Relaxed surfaces of Ga2GeO5 (P-1)

Miller indices refer to the conventional cell with roughly a = 7.5 Å, b = 8.2 Å, c = 5.8 Å, alpha = 90.0°, beta = 101.1°, gamma = 106.0°. A slab's termination, or an adsorbate's site, needn't be the most stable one. Unless it was free, the lattice is the bulk crystal's, which may come from another functional.

A (010) slab with H2O added as an adsorbate (8 Ga, 4 Ge, 2 H and 21 O atoms), relaxed in r2SCAN with the first 10 atoms held:
35
Lattice="5.854 0 0 -1.4447 7.3087 0 0 0 21.1613" pbc="T T F"
O 2.566 4.087 5.692
O -0.412 4.161 5.691
Ga 1.122 4.979 6.301
O 1.801 6.78 6.349
Ge 4.009 3.706 6.545
O -0.852 6.843 6.784
O 3.779 1.912 6.861
Ga 4.828 0.368 6.97
Ga 2.075 0.757 7.094
O 0.822 2.077 7.383
O 3.942 4.49 8.176
O 0.791 4.731 8.178
Ga -0.748 6 8.6
Ge 0.846 3.064 8.837
O 3.464 7.21 8.81
O 2.105 0.005 8.921
O 2.334 2.645 9.715
Ge 2.088 6.803 9.789
O -0.456 2.798 9.961
Ga 3.818 3.906 10.028
O 2.166 5.198 10.449
O -0.958 5.528 10.446
O 3.519 0.542 11.28
Ga 2.254 2.004 11.537
O 0.69 0.843 11.667
O 3.715 3.26 11.831
Ge -0.956 6.397 12.033
H 3.907 0.048 12.084
Ga 5.368 2.377 12.198
Ga 1.898 4.966 12.335
O 1.171 3.259 12.429
O 3.322 6.11 12.761
O 0.448 5.929 12.909
O 4.79 1.543 13.703
H 4.333 2.138 14.303

A (010) slab with H2O added as an adsorbate (8 Ga, 4 Ge, 2 H and 21 O atoms), relaxed in r2SCAN with the first 10 atoms held:
35
Lattice="5.854 0 0 -1.4447 7.3087 0 0 0 21.1613" pbc="T T F"
O 2.566 4.087 5.692
O -0.412 4.161 5.691
Ga 1.122 4.979 6.301
O 1.801 6.78 6.349
Ge 4.009 3.706 6.545
O -0.852 6.843 6.784
O 3.779 1.912 6.861
Ga 4.828 0.368 6.97
Ga 2.075 0.757 7.094
O 0.822 2.077 7.383
O 3.92 4.505 8.178
O 0.777 4.748 8.178
Ga -0.761 6.009 8.612
Ge 0.88 3.088 8.803
O 3.47 7.203 8.804
O 2.082 0.012 8.925
O 2.274 2.694 9.795
O -0.533 2.807 9.815
Ge 2.089 6.956 9.851
Ga 3.672 3.956 10.032
O 2.152 5.299 10.485
O -1.002 5.494 10.497
O 3.65 0.691 11.227
Ga -0.428 2.335 11.623
O 0.6 0.792 11.828
Ga 2.383 1.919 11.862
O 3.828 3.209 11.913
Ge -1.115 6.321 12.085
O 1.113 3.266 12.326
Ga 1.802 5.024 12.322
O 3.317 5.889 12.988
O 0.376 6.004 12.958
H 2.325 0.122 13.543
O 2.596 1.079 13.718
H 3.515 1.017 14.004

A (010) slab with H2O added as an adsorbate (8 Ga, 4 Ge, 2 H and 21 O atoms), relaxed in r2SCAN with the first 10 atoms held:
35
Lattice="5.854 0 0 -1.4447 7.3087 0 0 0 21.1613" pbc="T T F"
O 2.566 4.087 5.692
O -0.412 4.161 5.691
Ga 1.122 4.979 6.301
O 1.801 6.78 6.349
Ge 4.009 3.706 6.545
O -0.852 6.843 6.784
O 3.779 1.912 6.861
Ga 4.828 0.368 6.97
Ga 2.075 0.757 7.094
O 0.822 2.077 7.383
O 3.94 4.508 8.169
O 0.769 4.74 8.179
Ga -0.732 6.024 8.608
Ge 0.8 3.08 8.809
O 3.497 7.218 8.812
O 2.128 0.018 8.929
O 2.267 2.718 9.713
O -0.546 2.772 9.896
Ge 2.131 6.964 9.874
Ga 3.722 3.975 10.01
O 2.204 5.311 10.489
O -0.934 5.479 10.453
O 3.644 0.766 11.231
Ga 2.24 1.986 11.511
O 0.694 0.757 11.657
Ga 5.261 2.218 11.811
O 3.683 3.298 11.847
Ge -0.93 6.297 12.042
O 1.061 3.204 12.348
Ga 1.925 4.946 12.333
O 0.5 5.932 12.937
O 3.422 6.011 12.924
H 4.607 0.341 13.446
O 4.683 1.328 13.617
H 5.316 1.439 14.334

A (010) slab with NH3 added as an adsorbate (8 Ga, 4 Ge, 3 H, 1 N and 20 O atoms), relaxed in r2SCAN with the first 10 atoms held:
36
Lattice="5.854 0 0 -1.4447 7.3087 0 0 0 21.1613" pbc="T T F"
O 2.566 4.087 5.692
O -0.412 4.161 5.691
Ga 1.122 4.979 6.301
O 1.801 6.78 6.349
Ge 4.009 3.706 6.545
O -0.852 6.843 6.784
O 3.779 1.912 6.861
Ga 4.828 0.368 6.97
Ga 2.075 0.757 7.094
O 0.822 2.077 7.383
O 3.948 4.502 8.173
O 0.772 4.741 8.18
Ga -0.731 6.025 8.612
Ge 0.799 3.081 8.808
O 3.497 7.218 8.812
O 2.129 0.02 8.93
O 2.276 2.715 9.699
O -0.532 2.766 9.91
Ge 2.134 6.961 9.877
Ga 3.734 3.97 10.016
O 2.204 5.307 10.482
O -0.93 5.478 10.457
O 3.638 0.744 11.251
Ga 2.235 1.976 11.475
O 0.7 0.74 11.667
Ga 5.275 2.218 11.845
O 3.683 3.282 11.843
Ge -0.942 6.281 12.057
O 1.084 3.208 12.337
Ga 1.923 4.955 12.323
O 3.43 5.947 12.942
O 0.488 5.911 12.962
H 4.595 0.507 13.659
N 4.836 1.505 13.748
H 4.069 2.01 14.178
H -0.208 1.586 14.351

A (010) slab with NH3 added as an adsorbate (8 Ga, 4 Ge, 3 H, 1 N and 20 O atoms), relaxed in r2SCAN with the first 10 atoms held:
36
Lattice="5.854 0 0 -1.4447 7.3087 0 0 0 21.1613" pbc="T T F"
O 2.566 4.087 5.692
O -0.412 4.161 5.691
Ga 1.122 4.979 6.301
O 1.801 6.78 6.349
Ge 4.009 3.706 6.545
O -0.852 6.843 6.784
O 3.779 1.912 6.861
Ga 4.828 0.368 6.97
Ga 2.075 0.757 7.094
O 0.822 2.077 7.383
O 3.927 4.498 8.182
O 0.781 4.749 8.177
Ga -0.768 6.009 8.613
Ge 0.903 3.09 8.801
O 3.458 7.201 8.805
O 2.072 0.011 8.924
O 2.294 2.689 9.794
O -0.505 2.805 9.82
Ge 2.076 6.945 9.85
Ga 3.687 3.943 10.039
O 2.141 5.287 10.483
O -1.015 5.501 10.5
O 3.627 0.647 11.247
Ga -0.376 2.341 11.622
O 0.589 0.777 11.895
Ga 2.44 1.911 11.926
O 3.876 3.203 11.907
Ge -1.131 6.304 12.103
Ga 1.779 5.04 12.315
O 1.153 3.253 12.356
O 0.327 5.925 12.992
O 3.296 5.869 13.007
H 2.363 0.185 13.744
N 2.737 1.146 13.812
H 3.718 1.056 14.053
H 2.261 1.657 14.544

A (010) slab with NH3 added as an adsorbate (8 Ga, 4 Ge, 3 H, 1 N and 20 O atoms), relaxed in r2SCAN with the first 10 atoms held:
36
Lattice="5.854 0 0 -1.4447 7.3087 0 0 0 21.1613" pbc="T T F"
O 2.566 4.087 5.692
O -0.412 4.161 5.691
Ga 1.122 4.979 6.301
O 1.801 6.78 6.349
Ge 4.009 3.706 6.545
O -0.852 6.843 6.784
O 3.779 1.912 6.861
Ga 4.828 0.368 6.97
Ga 2.075 0.757 7.094
O 0.822 2.077 7.383
O 3.948 4.503 8.172
O 0.772 4.741 8.179
Ga -0.731 6.026 8.61
Ge 0.803 3.082 8.807
O 3.496 7.219 8.813
O 2.129 0.019 8.929
O 2.281 2.713 9.694
O -0.525 2.772 9.915
Ge 2.131 6.959 9.876
Ga 3.737 3.971 10.013
O 2.208 5.304 10.481
O -0.928 5.482 10.456
O 3.629 0.736 11.252
Ga 2.24 1.976 11.472
O 0.691 0.75 11.679
O 3.687 3.284 11.838
Ga 5.285 2.237 11.852
Ge -0.936 6.287 12.054
O 1.1 3.208 12.348
Ga 1.936 4.955 12.325
O 0.501 5.921 12.947
O 3.443 5.941 12.946
H 4.591 0.518 13.64
N 4.839 1.512 13.747
H 4.078 2.016 14.187
H -0.202 1.577 14.349

A (010) slab (8 Ga, 4 Ge and 20 O atoms), relaxed in r2SCAN with the first 10 atoms held:
32
Lattice="5.854 0 0 -1.4447 7.3087 0 0 0 21.1613" pbc="T T F"
O 2.566 4.087 5.692
O -0.412 4.161 5.691
Ga 1.122 4.979 6.301
O 1.801 6.78 6.349
Ge 4.009 3.706 6.545
O -0.852 6.843 6.784
O 3.779 1.912 6.861
Ga 4.828 0.368 6.97
Ga 2.075 0.757 7.094
O 0.822 2.077 7.383
O 3.939 4.502 8.177
O 0.785 4.751 8.176
Ga -0.759 6.024 8.62
Ge 0.864 3.095 8.794
O 3.463 7.21 8.814
O 2.095 0.011 8.926
O 2.306 2.688 9.733
O -0.507 2.802 9.848
Ge 2.091 6.914 9.865
Ga 3.715 3.985 10.039
O 2.172 5.258 10.483
O -0.98 5.508 10.483
O 3.576 0.624 11.276
Ga 2.327 1.945 11.566
Ga -0.424 2.339 11.693
O 0.621 0.79 11.802
O 3.809 3.169 11.875
Ge -1.049 6.305 12.114
O 1.156 3.232 12.314
Ga 1.839 5.032 12.36
O 3.374 5.844 12.97
O 0.393 5.921 12.968
